Relaxed point defects in Cu2HgGeTe2S2 (Fmm2)

Each is one defect in a periodic cell, named by the atoms that it adds and removes. Nearby atoms may have rearranged, and its site needn't be the most stable one. Unless it was free, the lattice is the bulk crystal's, which may come from another functional.

Li in place of one Hg atom (Cu12Ge6Hg5LiS12Te12, charge -1), relaxed in r2SCAN:
48
Lattice="-4.1426 8.3323 5.6008 -4.1426 8.3323 -5.6008 -8.2853 -8.3323 0" pbc="T T T"
Cu -10.307 2.071 -5.547
Cu -6.179 6.252 -5.509
S -6.006 4.152 -4.526
Li -4.18 8.334 -3.53
Ge -8.287 0.003 -3.229
Ge -12.454 4.085 -3.183
Ge -4.153 4.245 -3.178
Ge -8.306 8.348 -3.231
Hg -8.408 4.188 -3.072
Te -12.41 2.023 -1.658
Te -4.108 6.318 -1.657
Te -8.26 -1.916 -1.478
Te -8.241 1.938 -1.489
Te -4.086 2.303 -1.463
Te -12.384 6.052 -1.489
Te -8.245 6.427 -1.483
Te -8.232 10.283 -1.49
Cu -10.399 2.074 -0.057
Cu -10.41 -2.108 -0.017
Cu -6.171 -2.085 0.002
Cu -6.176 2.067 0.037
Cu -2.012 2.083 0.048
Cu -14.46 6.237 0.019
Cu -10.322 6.223 0.028
Cu -6.106 6.273 -0.042
Cu -10.306 10.424 0.006
Cu -6.111 10.392 -0.006
S -6.449 -4.172 1.024
S -10.593 -0.006 1.015
S -2.33 0.005 1.039
S -10.165 4.124 1.026
S -6.434 4.184 0.986
S -14.237 8.314 1.025
S -10.559 8.327 1.016
S -6.444 12.474 1.01
S -10.155 -4.165 1.054
S -6.042 -0.018 1.07
S -6.017 8.319 1.074
Ge -8.303 4.173 2.354
Ge -4.159 8.342 2.388
Hg -8.425 -0.026 2.547
Hg -12.556 4.191 2.505
Hg -4.251 4.186 2.505
Hg -8.416 8.39 2.567
Te -12.373 1.947 4.122
Te -8.239 2.251 4.098
Te -8.226 6.096 4.103
Te -4.116 6.419 4.131

Li in place of one Hg atom (Cu12Ge6Hg5LiS12Te12, charge -1), loosely relaxed in HSE06:
48
Lattice="-4.1426 8.3323 5.6008 -4.1426 8.3323 -5.6008 -8.2853 -8.3323 0" pbc="T T T"
Cu -10.316 2.07 -5.551
Cu -6.183 6.245 -5.515
S -5.98 4.147 -4.5
S -10.608 4.167 -4.55
S -6.484 8.338 -4.538
Li -4.17 8.328 -3.536
Ge -8.282 0.005 -3.225
Ge -12.446 4.073 -3.168
Ge -4.147 4.264 -3.157
Ge -8.3 8.347 -3.222
Hg -8.403 4.186 -3.066
Te -12.409 2.005 -1.684
Te -4.096 6.337 -1.677
Te -8.268 -1.906 -1.523
Te -8.241 1.923 -1.521
Te -4.094 2.297 -1.5
Te -12.392 6.046 -1.516
Te -8.256 6.439 -1.513
Te -8.234 10.267 -1.515
Cu -10.401 2.09 -0.056
Cu -10.403 -2.103 -0.023
Cu -6.186 -2.079 -0.002
Cu -6.181 2.066 0.029
Cu -2.025 2.085 0.047
Cu -14.475 6.238 0.022
Cu -10.327 6.224 0.023
Cu -6.114 6.271 -0.047
Cu -10.324 10.425 0.004
Cu -6.113 10.389 -0.015
S -10.606 0.005 1.042
S -6.448 4.185 1.021
S -6.463 12.475 1.043
S -10.13 -4.162 1.079
S -6.019 -0.016 1.092
S -10.14 4.135 1.064
S -14.221 8.315 1.052
S -10.566 8.33 1.051
S -5.997 8.317 1.094
Ge -8.293 4.178 2.371
Ge -4.156 8.343 2.393
Hg -8.421 -0.029 2.548
Hg -12.556 4.186 2.513
Hg -4.239 4.178 2.511
Hg -8.401 8.379 2.575
Te -12.372 1.941 4.087
Te -8.26 2.246 4.06
Te -8.224 6.099 4.076
Te -4.126 6.419 4.089

Li in place of one Hg atom (Cu12Ge6Hg5LiS12Te12, atomic moments summing to 0.8 μB), relaxed in HSE06:
48
Lattice="-4.1426 8.3323 5.6008 -4.1426 8.3323 -5.6008 -8.2853 -8.3323 0" pbc="T T T"
Cu -10.304 2.065 -5.56
Cu -6.188 6.239 -5.523
S -5.994 4.147 -4.505
S -10.609 4.154 -4.542
Li -4.195 8.326 -3.533
Ge -8.29 0.001 -3.228
Ge -12.462 4.097 -3.173
Ge -4.158 4.249 -3.166
Ge -8.311 8.343 -3.236
Hg -8.398 4.196 -3.089
Te -12.405 2.013 -1.682
Te -4.104 6.323 -1.673
Te -8.268 -1.915 -1.517
Te -8.25 1.941 -1.528
Te -4.109 2.296 -1.496
Te -12.377 6.058 -1.509
Te -8.248 6.429 -1.509
Te -8.219 10.278 -1.521
Cu -10.395 2.09 -0.052
Cu -10.407 -2.11 -0.024
Cu -6.191 -2.088 0.008
Cu -6.195 2.063 0.032
Cu -2.031 2.082 0.038
Cu -14.458 6.239 0.018
Cu -10.317 6.226 0.031
Cu -6.113 6.273 -0.037
Cu -10.3 10.422 0.007
Cu -6.107 10.39 -0.011
S -10.603 0.002 1.044
S -6.444 4.183 1.023
S -14.229 8.316 1.048
S -6.454 12.479 1.043
S -10.146 -4.167 1.077
S -6.042 -0.017 1.098
S -2.352 0.002 1.053
S -10.138 4.136 1.062
S -10.553 8.331 1.056
S -5.985 8.32 1.091
Ge -8.295 4.177 2.378
Ge -4.149 8.344 2.407
Hg -8.421 -0.026 2.538
Hg -12.542 4.182 2.508
Hg -4.241 4.198 2.504
Hg -8.387 8.381 2.566
Te -12.375 1.944 4.096
Te -8.234 2.243 4.071
Te -8.239 6.097 4.08
Te -4.12 6.422 4.106
